Relaxed surfaces of Pt12Si5 (P4/n)

Miller indices refer to the conventional cell with roughly a = 13.6 Å, c = 5.6 Å. A slab's termination, or an adsorbate's site, needn't be the most stable one. Unless it was free, the lattice is the bulk crystal's, which may come from another functional.

A (121) slab (144 Pt and 60 Si atoms), relaxed in r2SCAN with the first 85 atoms held:
204
Lattice="14.5651 0 0 4.2471 16.9379 0 0 0 27.5739" pbc="T T F"
Si 15.128 4.374 11.297
Pt 8.638 2.066 11.37
Pt 5.012 8.031 11.401
Pt 12.761 11.182 11.39
Pt 14.4 16.474 11.367
Pt 5.863 1.772 11.475
Pt 12.403 8.373 11.496
Si 3.983 5.846 11.551
Pt 13.296 1.966 11.726
Pt 1.586 2.082 11.722
Pt 8.119 10.409 11.692
Pt 5.641 13.562 11.72
Si 11.331 6.167 11.901
Pt 12.965 13.945 11.89
Si 7.358 8.134 11.964
Pt 15.519 10.608 11.956
Pt 8.388 14.176 12.049
Si 14.759 8.309 12.192
Si 10.66 10.316 12.238
Pt 11.709 16.551 12.294
Pt 6.354 5.787 12.352
Pt 15.779 14.283 12.388
Pt 13.796 6.072 12.529
Pt 3.981 3.633 12.594
Si 3.665 10.513 12.567
Pt 4.662 16.484 12.634
Pt 9.84 8.042 12.67
Pt 2.552 8.449 12.774
Si 10.75 13.99 12.799
Pt 9.187 5.252 12.922
Si 3.611 14.229 12.914
Pt 11.749 4.107 13.049
Si 7.006 12.068 13.056
Pt 3.818 0.911 13.196
Si 14.433 12.307 13.171
Pt 11.096 1.317 13.301
Pt 5.956 9.813 13.336
Pt 7.14 3.287 13.442
Pt 2.39 5.726 13.376
Si 6.953 15.784 13.403
Pt 14.582 3.572 13.618
Pt 9.404 12.014 13.583
Pt 13.474 9.746 13.677
Si 14.523 15.981 13.732
Si 6.177 1.051 13.778
Pt 16.795 12.121 13.921
Si 13.578 1.225 14.007
Pt 9.664 15.689 14.015
Si 9.605 3.192 14.07
Pt 12.218 12.352 14.08
Pt 4.785 7.277 14.249
Pt 7.64 7.393 14.244
Pt 4.977 12.735 14.25
Pt 17.064 15.888 14.279
Si 2.388 3.513 14.419
Pt 8.533 0.986 14.475
Pt 15.072 7.587 14.495
Pt 1.359 1.328 14.569
Pt 12.297 7.293 14.601
Pt 10.783 9.823 14.604
Pt 12.422 15.115 14.581
Si 5.808 4.985 14.674
Pt 7.488 13.895 14.775
Si 13.155 5.053 14.96
Pt 3.623 9.821 14.954
Pt 4.871 2.658 15.102
Si 9.904 7.426 15.095
Pt 5.254 15.522 15.28
Si 2.686 7.493 15.382
Pt 12.277 2.655 15.452
Pt 10.762 5.186 15.455
Pt 7.136 11.15 15.486
Pt 14.885 14.301 15.475
Pt 7.987 4.892 15.561
Si 6.106 8.966 15.636
Pt 14.526 11.493 15.581
Pt 15.42 5.086 15.811
Pt 3.709 5.202 15.807
Pt 10.243 13.528 15.777
Pt 7.764 16.682 15.805
Pt 10.842 0.127 15.975
Si 13.454 9.287 15.986
Si 9.481 11.254 16.049
Pt 17.643 13.727 16.041
Pt 6.264 0.357 16.134
Pt 10.468 7.894 7.362
Pt 2.871 4.976 7.512
Pt 15.841 9.082 7.497
Pt 10.218 5.12 7.651
Pt 6.148 7.103 7.799
Pt 10.863 10.529 7.836
Pt 3.578 10.609 7.841
Si 1.785 2.936 7.924
Si 9.127 3.022 8.037
Si 5.191 4.958 7.984
Pt 13.626 7.189 7.988
Si 12.577 4.992 8.134
Si 8.501 7.014 8.13
Pt 6.327 10.844 8.076
Pt 4.285 2.63 8.343
Si 16.077 6.908 8.309
Pt 14.167 2.125 8.582
Pt 11.553 2.813 8.566
Pt 7.601 4.778 8.6
Pt 13.456 11.042 8.587
Pt 6.952 2.026 8.716
Pt 14.936 4.803 8.688
Si 8.698 10.74 8.748
Pt 17.264 13.15 8.725
Pt 2.041 0.827 8.893
Pt 9.526 0.899 8.943
Si 12.293 8.92 8.938
Si 4.991 8.951 8.89
Si 15.99 11.022 8.927
Si 4.987 12.576 8.918
Pt 3.789 6.855 9.232
Pt 5.894 14.723 9.229
Pt 13.297 15.031 9.343
Pt 4.968 0.091 9.356
Pt 7.375 8.805 9.533
Pt 12.243 0.348 9.552
Pt 11.407 6.622 9.598
Si 12.341 12.882 9.619
Si 8.3 14.863 9.648
Pt 7.642 12.62 9.772
Si 15.731 15.012 9.776
Si 11.671 16.9 9.82
Pt 14.631 8.929 9.904
Pt 10.116 9.165 10.096
Pt 14.922 12.78 10.148
Si 14.663 0.452 10.222
Pt 2.645 4.106 10.217
Pt 2.873 9.512 10.235
Pt 5.494 4.247 10.253
Pt 10.62 14.737 10.341
Pt 10.248 11.972 10.385
Pt 10.148 4.186 10.544
Pt 12.926 4.411 10.484
Pt 8.667 6.632 10.537
Pt 18.042 15.175 10.485
Si 3.664 1.763 10.57
Pt 5.337 10.868 10.732
Pt 16.05 6.653 10.802
Si 11.001 1.896 10.883
Si 7.771 4.276 11.031
Pt 7.053 16.389 11.091
Pt 17.646 12.407 11.294
Si 16.855 11.474 16.316
Si 12.805 13.455 16.311
Pt 9.516 2.714 16.387
Pt 13.62 0.43 16.497
Pt 8.43 8.895 16.47
Pt 6.054 6.733 16.554
Pt 15.858 9.211 16.638
Si 5.848 13.642 16.641
Pt 11.945 11.203 16.653
Pt 2.612 2.475 16.813
Pt 4.699 11.527 16.834
Si 8.689 0.232 17.045
Pt 13.862 7.218 17.045
Pt 11.348 8.383 17.003
Si 9.189 15.207 17.14
Si 1.46 0.321 17.232
Pt 5.978 4.093 17.332
Pt 4.399 8.753 17.344
Si 16.571 15.4 17.329
Pt 13.268 4.392 17.414
Pt 8.164 12.954 17.411
Si 4.862 2.06 17.532
Pt 9.272 6.397 17.519
Pt 11.664 15.186 17.545
Pt 2.142 6.698 17.658
Si 12.413 2.159 17.843
Si 11.65 6.117 17.772
Pt 15.729 12.909 17.927
Pt 4.397 15.259 17.947
Si 8.268 4.201 18.03
Pt 7.435 1.889 18.123
Pt 14.807 2.184 18.211
Si 1.206 4.35 18.164
Pt 14.39 15.402 18.154
Pt 9.924 10.464 18.331
Pt 7.093 15.552 18.269
Pt 7.218 10.618 18.423
Pt 10.613 4.002 18.478
Pt 3.569 4.507 18.485
Pt 10.412 1.222 18.566
Pt 2.702 10.698 18.584
Pt 13.096 12.963 18.568
Pt 5.213 0.091 18.666
Si 4.575 6.642 18.781
Si 8.032 8.381 18.925
Pt 14.607 10.669 18.915
Pt 5.837 13.066 18.9
Pt 6.942 6.18 18.991
Si 15.286 8.355 19.024
Si 12.206 10.703 18.998
Si 4.97 10.824 19.188
Pt 14.541 6.029 19.367
Pt 10.214 7.986 19.538
Pt 12.93 8.525 19.489
Pt 2.978 8.225 19.733
Pt 5.747 8.631 19.683
Pt 11.94 6.019 19.989
